Relaxed structures: P63/mmc Lu(0001) on Fm-3m CaF2(111)

9 cells of Lu(0001) on 7 of CaF2(111), with [2-1-10] along [2-31]; the film is strained by −3.3% and −3.3% in the plane and +2.1% along its normal. The learned potential PET-MAD placed the film on the substrate, for up to three pairs of terminations. DFT then relaxed up to 6 Å on each side of the interface, with the rest of the substrate held and the rest of the film rigid, and the same atoms of each slab alone.

The interface (Ca42F84Lu45), relaxed in r2SCAN+rVV10:
171
Lattice="-1.9187 9.9698 0 -7.6747 -6.6465 0 0 0 44.8" pbc="T T F"
F -5.752 -3.321 6.989
F -7.67 0.002 6.989
F -3.833 0.002 6.989
F -9.589 3.325 6.989
F -5.752 3.325 6.989
F -1.914 3.325 6.989
F -3.833 6.649 6.989
Ca -7.673 -2.217 7.798
Ca -3.835 -2.217 7.798
Ca -5.754 1.106 7.798
Ca -1.917 1.106 7.798
Ca -7.673 4.429 7.798
Ca -3.835 4.429 7.798
Ca -1.917 7.753 7.798
F -7.67 -4.431 8.589
F -5.752 -1.108 8.589
F -1.914 -1.108 8.589
F -7.67 2.216 8.589
F -3.833 2.216 8.589
F -5.752 5.539 8.589
F -1.914 5.539 8.589
F -7.674 -2.216 10.131
F -3.837 -2.216 10.131
F -5.756 1.107 10.131
F -1.918 1.107 10.131
F -7.674 4.431 10.131
F -3.837 4.43 10.131
F -1.918 7.754 10.131
Ca -7.678 -4.432 10.915
Ca -5.76 -1.108 10.915
Ca -1.922 -1.108 10.915
Ca -7.678 2.215 10.915
Ca -3.841 2.215 10.915
Ca -5.76 5.538 10.915
Ca -1.922 5.538 10.915
F -5.756 -3.325 11.704
F -7.675 -0.002 11.704
F -3.837 -0.002 11.704
F -5.756 3.322 11.704
F -1.919 3.322 11.704
F -3.837 6.645 11.704
F -1.919 9.968 11.704
F -7.675 -4.431 13.275
F -5.756 -1.108 13.275
F -1.919 -1.108 13.275
F -7.675 2.216 13.275
F -3.837 2.216 13.275
F -5.756 5.539 13.275
F -1.919 5.539 13.275
Ca -5.756 -3.323 14.058
Ca -7.675 0 14.058
Ca -3.837 0 14.058
Ca 0 0 14.058
Ca -5.756 3.323 14.058
Ca -1.919 3.323 14.058
Ca -3.837 6.646 14.058
F -7.675 -2.216 14.841
F -3.837 -2.216 14.841
F -5.756 1.108 14.841
F -1.919 1.108 14.841
F -7.675 4.431 14.841
F -3.837 4.431 14.841
F -1.919 7.754 14.841
F -5.756 -3.323 16.408
F -7.675 0 16.408
F -3.837 0 16.408
F 0 0 16.408
F -5.756 3.323 16.408
F -1.919 3.323 16.408
F -3.837 6.646 16.408
Ca -7.675 -2.216 17.191
Ca -3.837 -2.216 17.191
Ca -5.756 1.108 17.191
Ca -1.919 1.108 17.191
Ca -7.675 4.431 17.191
Ca -3.837 4.431 17.191
Ca -1.919 7.754 17.191
F -7.675 -4.431 17.975
F -5.756 -1.108 17.975
F -1.919 -1.108 17.975
F -7.675 2.216 17.975
F -3.837 2.216 17.975
F -5.756 5.539 17.975
F -1.919 5.539 17.975
F -7.675 -2.215 19.524
F -3.851 -2.176 19.527
F -5.758 1.11 19.547
F -1.878 1.099 19.527
F -7.673 4.431 19.547
F -3.839 4.43 19.547
F -1.946 7.724 19.527
Ca -1.919 -1.108 20.294
Ca -7.686 2.179 20.291
Ca -3.799 2.224 20.291
Ca -5.782 5.569 20.291
Ca -7.62 -4.417 20.358
Ca -5.797 -1.065 20.358
Ca -1.936 5.483 20.358
F -5.716 -3.233 21.083
F -7.776 -0.008 21.083
F -3.793 0.058 21.098
F -1.861 3.243 21.082
F -9.565 3.253 21.099
F -5.756 3.324 21.071
F -3.912 6.659 21.099
F -7.676 -2.215 22.698
F -1.92 -1.104 22.651
F -7.598 2.037 22.659
F -3.718 2.37 22.653
F -5.949 5.565 22.655
F -7.389 -4.696 22.752
F -5.677 -0.717 22.753
F -2.298 5.416 22.752
Ca -5.755 3.326 23.334
Ca -3.731 0.164 23.429
Ca -9.508 3.146 23.429
Ca -4.032 6.664 23.433
Ca -5.801 -3.088 23.45
Ca -7.864 -0.155 23.451
Ca -1.693 3.243 23.456
F -3.87 -1.998 24.311
F -1.723 1.022 24.321
F -2.094 7.62 24.31
F -5.079 1.643 24.679
F -7.555 3.628 24.664
F -4.612 4.741 24.667
Lu -3.847 -1.657 26.525
Lu -1.421 0.836 26.528
Lu -2.39 7.458 26.537
Lu -4.535 1.724 26.738
Lu -7.741 3.106 26.723
Lu -4.939 5.18 26.725
Lu -6.427 -3.65 27.136
Lu -7.038 -0.394 27.136
Lu -1.861 4.083 27.152
Lu -1.933 -1.095 29.431
Lu -5.748 3.332 29.468
Lu -7.089 -5.545 29.646
Lu -8.31 1.159 29.647
Lu -4.45 -3.339 29.65
Lu -5.08 -0.02 29.658
Lu -2.583 2.215 29.655
Lu -3.187 5.606 29.659
Lu -7.67 -2.203 29.786
Lu -6.398 -3.683 32.409
Lu -3.839 -1.467 32.409
Lu -7.037 -0.359 32.409
Lu -1.281 0.748 32.409
Lu -4.479 1.856 32.409
Lu -7.677 2.964 32.409
Lu -1.921 4.072 32.409
Lu -5.119 5.179 32.409
Lu -2.56 7.395 32.409
Lu -7.04 -5.528 35.189
Lu -4.481 -3.312 35.189
Lu -7.679 -2.205 35.189
Lu -1.923 -1.097 35.189
Lu -5.121 0.011 35.189
Lu -8.319 1.119 35.189
Lu -2.563 2.226 35.189
Lu -5.76 3.334 35.189
Lu -3.202 5.55 35.189
Lu -6.411 -3.698 37.88
Lu -3.853 -1.482 37.88
Lu -7.051 -0.375 37.88
Lu -1.295 0.733 37.88
Lu -4.492 1.841 37.88
Lu -7.69 2.949 37.88
Lu -1.934 4.056 37.88
Lu -5.132 5.164 37.88
Lu -2.574 7.38 37.88

The strained slab of P63/mmc Lu(0001) alone (Lu45), relaxed in r2SCAN+rVV10:
45
Lattice="-1.9187 9.9698 0 -7.6747 -6.6465 0 0 0 24" pbc="T T F"
Lu -6.389 -3.641 6.422
Lu -3.831 -1.425 6.422
Lu -7.029 -0.317 6.422
Lu -1.273 0.79 6.422
Lu -4.471 1.898 6.422
Lu -7.668 3.006 6.422
Lu -1.912 4.114 6.422
Lu -5.11 5.221 6.422
Lu -2.552 7.437 6.422
Lu -7.036 -5.511 9.207
Lu -4.478 -3.295 9.207
Lu -7.676 -2.188 9.207
Lu -1.92 -1.08 9.207
Lu -5.118 0.028 9.207
Lu -8.316 1.136 9.207
Lu -2.559 2.243 9.207
Lu -5.757 3.351 9.207
Lu -3.199 5.567 9.207
Lu -6.398 -3.67 12.004
Lu -3.84 -1.455 12.004
Lu -7.038 -0.347 12.004
Lu -1.282 0.761 12.004
Lu -4.479 1.868 12.004
Lu -7.677 2.976 12.004
Lu -1.921 4.084 12.004
Lu -5.119 5.192 12.004
Lu -2.561 7.407 12.004
Lu -7.04 -5.516 14.785
Lu -4.482 -3.3 14.785
Lu -7.68 -2.193 14.785
Lu -1.923 -1.085 14.785
Lu -5.121 0.023 14.785
Lu -8.319 1.131 14.785
Lu -2.563 2.239 14.785
Lu -5.761 3.346 14.785
Lu -3.203 5.562 14.785
Lu -6.412 -3.686 17.476
Lu -3.853 -1.47 17.476
Lu -7.051 -0.362 17.476
Lu -1.295 0.745 17.476
Lu -4.493 1.853 17.476
Lu -7.691 2.961 17.476
Lu -1.935 4.069 17.476
Lu -5.133 5.176 17.476
Lu -2.574 7.392 17.476
